Relaxed structures: Cmce CoGe2(201) on F-43m GaP(110)

2 cells of CoGe2(201) on 4 of GaP(110), with [010] along [001]; the film is strained by −0.8% and −2.6% in the plane and +1.6% along its normal. The learned potential PET-MAD placed the film on the substrate, for up to three pairs of terminations. DFT then relaxed up to 6 Å on each side of the interface, with the rest of the substrate held and the rest of the film rigid, and the same atoms of each slab alone.

The interface (24 Co, 40 Ga, 48 Ge and 40 P atoms), relaxed in r2SCAN+rVV10:
152
Lattice="0 5.4344 0 -15.3709 0 0 0 0 43.2" pbc="T T F"
P -11.534 1.202 6.76
P -7.692 1.202 6.76
P -3.849 1.202 6.76
P -0.006 1.202 6.76
Ga -13.455 2.338 7.361
Ga -9.613 2.338 7.361
Ga -5.77 2.338 7.361
Ga -1.927 2.338 7.361
Ga -11.529 0.001 8.81
Ga -7.686 0.001 8.81
Ga -3.843 0.001 8.81
Ga -0.001 0.001 8.81
P -13.452 4.078 8.896
P -9.609 4.078 8.896
P -5.766 4.078 8.896
P -1.924 4.078 8.896
P -11.529 1.336 10.787
P -7.686 1.336 10.787
P -3.843 1.336 10.787
P -0.001 1.336 10.787
Ga -13.448 2.704 10.824
Ga -9.606 2.704 10.824
Ga -5.763 2.704 10.824
Ga -1.92 2.704 10.824
Ga -11.528 0 12.723
Ga -7.685 0 12.723
Ga -3.843 0 12.723
Ga 0 0 12.723
P -13.45 4.076 12.723
P -9.607 4.076 12.723
P -5.764 4.076 12.723
P -1.921 4.076 12.723
P -11.528 1.359 14.645
P -7.685 1.359 14.645
P -3.843 1.359 14.645
P 0 1.359 14.645
Ga -13.45 2.717 14.645
Ga -9.607 2.717 14.645
Ga -5.764 2.717 14.645
Ga -1.921 2.717 14.645
Ga -11.528 0 16.566
Ga -7.685 0 16.566
Ga -3.843 0 16.566
Ga 0 0 16.566
P -13.45 4.076 16.566
P -9.607 4.076 16.566
P -5.764 4.076 16.566
P -1.921 4.076 16.566
P -11.528 1.359 18.487
P -7.685 1.359 18.487
P -3.843 1.359 18.487
P 0 1.359 18.487
Ga -13.45 2.717 18.487
Ga -9.607 2.717 18.487
Ga -5.764 2.717 18.487
Ga -1.921 2.717 18.487
Ga -11.518 0.001 20.404
P -5.78 4.046 20.435
P -13.461 4.107 20.389
P -1.948 4.095 20.387
Ga -7.691 5.431 20.411
Ga -3.874 5.417 20.379
Ga -0.023 5.433 20.385
P -9.602 4.062 20.46
P -0.055 1.432 22.233
P -3.819 1.305 22.3
P -11.552 1.459 22.265
Ga -13.485 2.747 22.296
Ga -1.969 2.737 22.287
P -7.676 1.323 22.367
Ga -9.567 2.715 22.434
Ga -5.732 2.66 22.372
Ga -11.686 0.118 24.113
Ga -0.289 0.133 24.127
P -13.685 4.264 24.078
Ga -7.647 5.233 24.144
Ga -3.831 5.312 24.157
P -1.891 3.854 24.349
P -9.806 4.139 24.348
P -5.691 3.896 24.36
Ge -14.578 3.344 26.126
Ge -6.958 0.972 26.241
Co -1.406 2.629 26.225
Co -5.398 2.685 26.215
Co -12.976 4.998 26.177
Ge -3.435 1.181 26.273
Co -9.004 5.102 26.274
Ge -11.005 1.067 26.362
Ge -11.04 3.735 26.451
Ge -15.181 0.677 26.56
Ge -3.409 3.772 26.57
Ge -7.508 3.443 26.777
Ge -1.105 4.404 27.913
Ge -8.863 1.575 27.959
Ge -13.034 1.002 28.248
Co -15.046 2.417 28.217
Ge -5.324 1.158 28.32
Co -7.367 5.215 28.308
Co -3.374 5.236 28.337
Co -11.048 2.4 28.37
Ge -13.053 3.755 28.384
Ge -5.394 3.862 28.405
Ge -1.881 1.637 28.581
Ge -9.556 4.309 28.672
Ge -3.13 3.315 29.928
Ge -10.841 0.567 29.956
Co -9.349 2.45 30.227
Co -1.651 5.171 30.186
Ge -15.052 1.111 30.288
Ge -7.361 1.112 30.332
Ge -15.062 3.806 30.287
Ge -7.368 3.832 30.325
Co -13.065 5.169 30.341
Co -5.362 2.463 30.36
Ge -3.857 0.594 30.65
Ge -11.56 3.297 30.656
Ge -12.809 1.593 31.903
Ge -5.123 4.311 31.903
Co -3.627 2.435 32.218
Co -11.312 5.152 32.218
Ge -9.338 1.072 32.264
Ge -1.656 1.056 32.264
Co -15.072 2.447 32.313
Ge -9.341 3.773 32.264
Ge -1.653 3.789 32.264
Co -7.387 5.164 32.313
Ge -5.872 1.605 32.599
Ge -13.558 4.322 32.599
Ge -14.797 0.585 33.923
Ge -7.111 3.302 33.923
Co -13.301 2.451 34.075
Co -5.616 5.169 34.075
Ge -11.347 1.111 34.237
Co -9.367 2.428 34.219
Ge -3.662 3.828 34.237
Co -1.681 5.145 34.219
Ge -3.658 1.102 34.265
Ge -11.343 3.819 34.265
Ge -7.799 0.533 34.655
Ge -0.114 3.25 34.655
Ge -1.546 1.374 35.989
Co -7.566 2.433 36.045
Ge -9.231 4.092 35.989
Co -15.252 5.15 36.045
Co -3.656 2.51 36.163
Co -11.341 5.228 36.163
Ge -5.583 1.045 36.272
Ge -13.313 1.142 36.253
Ge -13.268 3.763 36.272
Ge -5.628 3.859 36.253
Ge -9.563 1.256 36.502
Ge -1.878 3.973 36.502

The strained slab of Cmce CoGe2(201) alone (24 Co and 48 Ge atoms), relaxed in r2SCAN+rVV10:
72
Lattice="0 5.4344 0 -15.3709 0 0 0 0 24" pbc="T T F"
Ge -7.177 0.855 6.744
Ge -14.863 3.573 6.744
Ge -11.228 1.147 7.04
Ge -3.543 3.864 7.04
Ge -3.491 1.087 7.066
Co -5.482 2.414 7.102
Ge -11.177 3.804 7.066
Co -13.167 5.131 7.102
Co -1.539 2.49 7.2
Co -9.225 5.207 7.2
Ge -15.271 0.802 7.307
Ge -7.586 3.519 7.307
Ge -8.972 1.681 8.576
Ge -1.286 4.399 8.576
Ge -13.142 1.117 9.026
Co -15.124 2.521 9.046
Ge -5.457 3.834 9.026
Co -7.439 5.239 9.046
Ge -5.443 1.107 9.058
Ge -13.128 3.825 9.058
Co -11.168 2.476 9.203
Co -3.482 5.193 9.203
Ge -1.983 1.632 9.353
Ge -9.669 4.349 9.353
Ge -10.892 0.607 10.684
Ge -3.207 3.325 10.684
Co -9.38 2.482 10.916
Co -1.695 5.199 10.916
Ge -15.111 1.149 11.014
Ge -7.429 1.138 11.026
Ge -15.115 3.856 11.026
Ge -7.425 3.866 11.014
Co -5.446 2.492 11.08
Co -13.131 5.209 11.08
Ge -3.948 0.625 11.38
Ge -11.633 3.342 11.38
Ge -12.874 1.618 12.62
Ge -5.188 4.335 12.62
Co -3.691 2.459 12.934
Co -11.377 5.176 12.934
Ge -9.403 1.096 12.981
Ge -1.72 1.08 12.98
Co -15.137 2.471 13.03
Ge -9.406 3.797 12.98
Ge -1.717 3.813 12.981
Co -7.451 5.188 13.03
Ge -5.937 1.629 13.315
Ge -13.622 4.346 13.315
Ge -14.861 0.609 14.64
Ge -7.176 3.327 14.64
Co -13.366 2.476 14.792
Co -5.681 5.193 14.792
Co -9.432 2.452 14.936
Co -1.746 5.169 14.936
Ge -11.412 1.135 14.954
Ge -3.722 1.126 14.982
Ge -11.408 3.844 14.982
Ge -3.726 3.852 14.954
Ge -7.864 0.557 15.371
Ge -0.178 3.274 15.371
Ge -1.611 1.399 16.705
Ge -9.296 4.116 16.705
Co -7.631 2.457 16.762
Co -15.316 5.174 16.762
Co -3.72 2.535 16.879
Co -11.406 5.252 16.879
Ge -5.648 1.069 16.989
Ge -13.378 1.166 16.969
Ge -13.333 3.787 16.989
Ge -5.692 3.884 16.969
Ge -9.628 1.28 17.219
Ge -1.943 3.998 17.219
